Relaxed surfaces of Ni2VGe (P63/mmc)

Miller indices refer to the conventional cell with roughly a = 3.9 Å, c = 7.6 Å. A slab's termination, or an adsorbate's site, needn't be the most stable one. Unless it was free, the lattice is the bulk crystal's, which may come from another functional.

A (10-12) slab (24 Ge, 48 Ni and 24 V atoms), relaxed in r2SCAN with the first 32 atoms held:
96
Lattice="7.8561 0 0 0 10.1162 0 0 0 28.8434" pbc="T T F"
Ni 3.924 0.999 12.313
Ni 7.852 0.999 12.313
Ni 1.968 9.387 12.357
Ni 5.896 9.387 12.357
V 3.921 3.423 13.173
V 7.849 3.423 13.173
Ni 1.968 5.085 13.193
Ni 5.896 5.085 13.193
Ge 1.965 1.274 13.593
Ge 5.893 1.274 13.593
Ge -0.001 6.332 13.593
Ge 3.928 6.332 13.593
Ni 1.968 7.579 13.994
Ni 5.896 7.579 13.994
V 3.921 9.242 14.014
V 7.849 9.242 14.014
Ni 1.968 3.277 14.83
Ni 5.896 3.277 14.83
Ni 3.924 1.549 14.874
Ni 7.852 1.549 14.874
V 1.971 5.701 15.69
V 5.899 5.701 15.69
Ni 3.924 7.363 15.709
Ni 7.852 7.363 15.709
Ge -0.001 3.552 16.11
Ge 3.928 3.552 16.11
Ge 1.965 8.61 16.11
Ge 5.893 8.61 16.11
V 1.971 1.403 16.53
V 5.899 1.403 16.53
Ni 3.924 9.857 16.511
Ni 7.852 9.857 16.511
Ge 1.955 8.031 7.361
Ge 5.883 8.031 7.361
Ni 3.922 6.868 7.607
Ni 7.85 6.868 7.607
Ni 1.944 0.476 8.229
Ni 5.872 0.476 8.229
Ge 3.913 1.856 8.419
Ge 7.841 1.856 8.419
V 3.914 9.303 8.439
V 7.842 9.303 8.439
Ni 1.952 3.082 8.886
Ni 5.88 3.082 8.886
Ni 1.952 6.03 8.916
Ni 5.88 6.03 8.916
V 3.918 4.739 9.027
V 7.846 4.739 9.027
Ni 1.95 8.657 9.796
Ni 5.878 8.657 9.796
Ni 3.912 7.104 9.955
Ni 7.84 7.104 9.955
V 1.983 1.126 10.568
V 5.911 1.126 10.568
Ni 0 2.822 10.666
Ni 3.928 2.822 10.666
Ge 1.961 4.129 10.975
Ge 5.889 4.129 10.975
Ge 3.924 9.116 11.12
Ge 7.852 9.116 11.12
Ni 3.921 5.274 11.528
Ni 7.849 5.274 11.528
V 1.958 6.946 11.492
V 5.886 6.946 11.492
Ni 0.007 5.545 17.337
Ni 3.935 5.545 17.337
Ni 1.964 3.824 17.401
Ni 5.892 3.824 17.401
V 0.005 7.957 18.166
V 3.933 7.957 18.166
Ni 1.971 9.637 18.215
Ni 5.899 9.636 18.215
Ge 1.981 5.892 18.557
Ge 5.909 5.892 18.557
Ge 0.003 0.733 18.682
Ge 3.931 0.732 18.682
Ni 1.963 2.017 19.042
Ni 5.891 2.017 19.042
V 3.91 3.658 19.058
V 7.838 3.658 19.057
Ni 0.033 6.181 19.901
Ni 3.961 6.181 19.901
Ni 1.986 7.814 19.9
Ni 5.914 7.814 19.9
V 2 0.121 20.768
V 5.93 0.121 20.768
Ni 0.036 1.794 20.757
Ni 3.964 1.794 20.757
Ge 0.021 8.447 20.924
Ge 3.949 8.449 20.924
Ge 2.006 2.95 21.317
Ge 5.934 2.95 21.317
V 1.994 5.633 21.306
V 5.922 5.633 21.306
Ni 0.048 4.224 21.354
Ni 3.976 4.224 21.354

A (10-12) slab (24 Ge, 48 Ni and 24 V atoms, net moment 0.5 μB), relaxed in r2SCAN with the first 36 atoms held:
96
Lattice="7.8561 0 0 0 10.1162 0 0 0 29.6593" pbc="T T F"
Ni 3.924 0.999 12.313
Ni 7.852 0.999 12.313
Ni 1.968 9.387 12.357
Ni 5.896 9.387 12.357
V 3.921 3.423 13.173
V 7.849 3.423 13.173
Ni 1.968 5.085 13.193
Ni 5.896 5.085 13.193
Ge 1.965 1.274 13.593
Ge 5.893 1.274 13.593
Ge -0.001 6.332 13.593
Ge 3.928 6.332 13.593
Ni 1.968 7.579 13.994
Ni 5.896 7.579 13.994
V 3.921 9.242 14.014
V 7.849 9.242 14.014
Ni 1.968 3.277 14.83
Ni 5.896 3.277 14.83
Ni 3.924 1.549 14.874
Ni 7.852 1.549 14.874
V 1.971 5.701 15.69
V 5.899 5.701 15.69
Ni 3.924 7.363 15.709
Ni 7.852 7.363 15.709
Ge -0.001 3.552 16.11
Ge 3.928 3.552 16.11
Ge 1.965 8.61 16.11
Ge 5.893 8.61 16.11
V 1.971 1.403 16.53
V 5.899 1.403 16.53
Ni 3.924 9.857 16.511
Ni 7.852 9.857 16.511
Ni 3.924 5.555 17.346
Ni 7.852 5.555 17.346
Ni 1.968 3.827 17.39
Ni 5.896 3.827 17.39
Ni 3.925 6.596 7.653
Ge 1.821 7.615 7.721
Ge 6.023 7.61 7.726
Ni 1.947 0.569 8.331
Ni 5.876 0.582 8.332
Ge 7.844 1.886 8.334
V 7.845 9.3 8.315
Ge 3.914 1.851 8.402
V 3.92 9.248 8.362
Ni 1.961 3.081 8.916
Ni 5.88 3.091 8.902
V 3.921 4.547 9.032
V 7.852 4.585 8.981
Ni 1.984 5.766 9.194
Ni 5.848 5.765 9.209
Ni 7.844 7.151 9.617
Ni 1.951 8.745 9.846
Ni 5.889 8.749 9.849
Ni 3.916 7.162 9.91
V 1.978 1.157 10.639
V 5.914 1.166 10.639
Ni 0.007 2.8 10.637
Ni 3.925 2.778 10.689
Ge 1.954 4.046 11.085
Ge 5.897 4.026 11.087
Ge 3.926 9.111 11.13
Ge 7.853 9.065 11.108
Ni 7.832 5.379 11.394
Ni 3.925 5.306 11.468
V 1.937 6.971 11.515
V 5.905 6.973 11.516
V 3.926 7.936 18.172
Ni 2.024 9.638 18.212
Ni 5.853 9.644 18.203
V 0.004 8.065 18.313
Ge 3.927 0.913 18.518
Ge 0.001 0.794 18.61
Ge 1.974 5.904 18.57
Ge 5.893 5.912 18.56
V 7.843 3.665 19.027
Ni 1.942 2.017 19.076
Ni 5.905 2.02 19.071
V 3.905 3.635 19.125
Ni 3.952 6.124 19.937
Ni 0.009 6.156 19.855
Ni 2.062 7.828 19.961
Ni 5.793 7.826 19.966
V 1.557 0.007 20.661
V 6.287 0.024 20.65
Ni 3.948 1.486 20.784
Ni 0.022 1.909 20.8
Ge 3.927 9.036 20.756
Ge 2.035 2.907 21.334
Ge 5.869 2.908 21.322
Ni 0.029 4.25 21.333
V 1.973 5.622 21.32
V 5.915 5.641 21.33
Ge 7.851 8.012 21.273
Ni 3.958 4.161 21.432
Ni 7.817 10.069 22.346

A (11-20) slab (16 Ge, 32 Ni and 16 V atoms, net moment 0.4 μB), relaxed in r2SCAN:
64
Lattice="6.789 0 0 0 7.4998 0 0 0 28.3071" pbc="T T F"
Ge 3.405 0.122 7.19
Ge 3.405 3.628 7.19
Ni 1.125 0.643 7.326
Ni 1.125 3.106 7.326
Ni 5.634 4.388 7.338
Ni 5.634 6.862 7.338
V 5.693 1.875 7.396
V 1.022 5.625 7.442
Ge 0.001 0.009 9.239
V 2.267 1.875 9.181
Ge 0.001 3.741 9.239
Ni 2.313 4.398 9.244
V 4.529 5.625 9.179
Ni 2.313 6.852 9.244
Ni 4.497 0.652 9.294
Ni 4.497 3.098 9.294
Ni 1.138 0.655 11.187
V 5.665 1.875 11.222
Ni 1.138 3.094 11.187
Ge 3.394 3.771 11.228
Ni 5.667 4.407 11.198
V 1.138 5.625 11.195
Ni 5.667 6.843 11.198
Ge 3.394 7.479 11.228
Ge 0.004 0.005 13.159
Ni 4.529 0.656 13.175
V 2.259 1.875 13.165
Ni 4.529 3.094 13.175
Ge 0.004 3.745 13.159
Ni 2.261 4.407 13.179
V 4.534 5.625 13.165
Ni 2.261 6.843 13.179
Ge 3.399 0.005 15.148
Ni 1.135 0.656 15.133
V 5.653 1.875 15.142
Ni 1.135 3.094 15.133
Ge 3.399 3.745 15.148
Ni 5.656 4.407 15.128
V 1.139 5.625 15.142
Ni 5.656 6.843 15.128
Ni 4.533 0.655 17.12
V 2.27 1.875 17.085
Ni 4.533 3.094 17.12
Ge 0 3.771 17.079
Ni 2.272 4.407 17.11
V 4.533 5.625 17.112
Ni 2.272 6.843 17.11
Ge 0 7.479 17.079
Ni 1.103 0.652 19.013
Ni 1.103 3.098 19.013
Ge 3.395 0.009 19.068
V 5.662 1.875 19.126
Ge 3.395 3.741 19.068
Ni 5.707 4.398 19.063
V 1.134 5.625 19.129
Ni 5.707 6.852 19.063
V 2.299 1.875 20.912
V 4.417 5.625 20.866
Ni 4.52 0.643 20.981
Ni 4.52 3.106 20.981
Ni 2.24 4.388 20.969
Ni 2.24 6.862 20.969
Ge 0.01 0.122 21.117
Ge 0.01 3.628 21.117

A (21-30) slab (16 Ge, 32 Ni and 16 V atoms, net moment 2.1 μB), relaxed in r2SCAN:
64
Lattice="7.4998 0 0 0 10.3831 0 0 0 24.4162" pbc="T T F"
Ge 0.592 5.648 7.25
Ge 3.158 5.648 7.25
Ni 0.653 3.376 7.54
Ni 3.097 3.376 7.54
V 5.625 5.031 7.853
Ni 4.43 7.376 8.206
Ni 6.82 7.376 8.206
V 1.875 7.584 8.442
Ni 0.607 9.627 8.605
Ni 3.143 9.627 8.605
V 5.625 9.489 8.721
Ge 0.103 1.502 8.839
Ge 3.647 1.502 8.839
V 1.875 3.695 9.461
Ni 4.436 3.681 9.512
Ni 6.814 3.681 9.512
Ni 0.634 5.828 9.775
Ni 3.116 5.828 9.775
V 5.625 5.988 9.943
Ge 0.014 8.153 10.297
Ge 3.736 8.153 10.297
V 1.875 0.017 10.644
Ni 4.403 0.095 10.679
Ni 6.847 0.095 10.679
Ni 0.656 2.24 11.117
Ni 3.094 2.24 11.117
V 5.625 2.242 11.12
Ge 0.001 4.471 11.589
Ge 3.749 4.471 11.589
V 1.875 6.676 11.979
Ni 4.389 6.693 12.019
Ni 6.861 6.693 12.019
Ni 0.639 8.939 12.398
Ni 3.111 8.939 12.398
V 5.625 8.956 12.437
Ge 3.751 0.778 12.827
Ge 7.498 0.778 12.827
V 1.875 3.007 13.296
Ni 4.406 3.009 13.299
Ni 6.843 3.009 13.299
Ni 0.653 5.154 13.738
Ni 3.097 5.154 13.738
V 5.625 5.232 13.772
Ge 3.764 7.479 14.119
Ge 7.486 7.479 14.119
V 1.875 9.645 14.473
Ni 4.384 9.804 14.641
Ni 6.865 9.804 14.641
Ni 0.686 1.568 14.904
Ni 3.064 1.568 14.904
V 5.625 1.554 14.956
Ge 3.853 3.747 15.577
Ge 7.396 3.747 15.577
V 1.875 6.143 15.696
Ni 4.357 6.005 15.811
Ni 6.892 6.005 15.811
V 5.625 8.048 15.975
Ni 0.68 8.256 16.211
Ni 3.07 8.256 16.211
V 1.875 0.218 16.563
Ni 4.403 1.873 16.876
Ni 6.846 1.873 16.876
Ge 4.342 9.984 17.166
Ge 6.908 9.984 17.166

A (10-10) slab (16 Ge, 32 Ni and 16 V atoms, net moment 0.5 μB), relaxed in r2SCAN:
64
Lattice="7.4998 0 0 0 7.8561 0 0 0 28.1379" pbc="T T F"
Ge 4.148 3.935 7.378
Ge 7.102 3.935 7.378
Ni 0.653 2.006 8.456
Ni 3.097 2.006 8.456
Ni 0.649 5.872 8.469
Ni 3.101 5.872 8.469
V 5.625 1.959 8.559
V 5.625 5.926 8.575
V 1.875 0.004 9.444
Ni 4.376 0.016 9.392
Ni 6.874 0.016 9.392
V 1.875 3.933 9.418
Ni 4.405 3.931 9.708
Ni 6.845 3.931 9.708
Ge 0.05 1.929 10.678
Ge 3.7 1.929 10.678
Ge 0.023 5.934 10.678
Ge 3.727 5.934 10.678
V 5.625 7.837 11.666
Ni 0.666 3.928 11.818
Ni 3.083 3.928 11.818
Ni 0.669 7.848 11.834
Ni 3.081 7.848 11.834
V 5.625 3.925 11.869
V 1.875 1.958 12.936
Ni 4.405 1.954 12.933
Ni 6.844 1.954 12.933
V 1.875 5.891 12.94
Ni 4.405 5.898 12.946
Ni 6.844 5.898 12.946
Ge 0.015 3.925 14.064
Ge 3.735 3.925 14.064
Ge 3.765 7.853 14.074
Ge 7.485 7.853 14.074
Ni 0.655 1.969 15.192
Ni 3.094 1.969 15.192
V 5.625 1.962 15.198
Ni 0.655 5.882 15.205
Ni 3.094 5.882 15.205
V 5.625 5.886 15.202
Ni 4.416 0 16.32
Ni 6.833 0 16.32
Ni 4.419 3.92 16.303
Ni 6.831 3.92 16.303
V 1.875 7.853 16.269
V 1.875 3.909 16.472
Ge 3.773 2.006 17.46
Ge 7.477 2.006 17.46
Ge 3.8 5.857 17.46
Ge 7.45 5.857 17.46
Ni 0.655 0.003 18.43
Ni 3.095 0.003 18.43
V 5.625 0.005 18.719
Ni 0.626 3.944 18.746
Ni 3.124 3.944 18.746
V 5.625 3.933 18.694
V 1.875 1.998 19.563
V 1.875 5.887 19.579
Ni 4.399 1.944 19.669
Ni 6.851 1.944 19.669
Ni 4.403 5.934 19.682
Ni 6.847 5.934 19.682
Ge 0.398 0.007 20.759
Ge 3.352 0.007 20.759
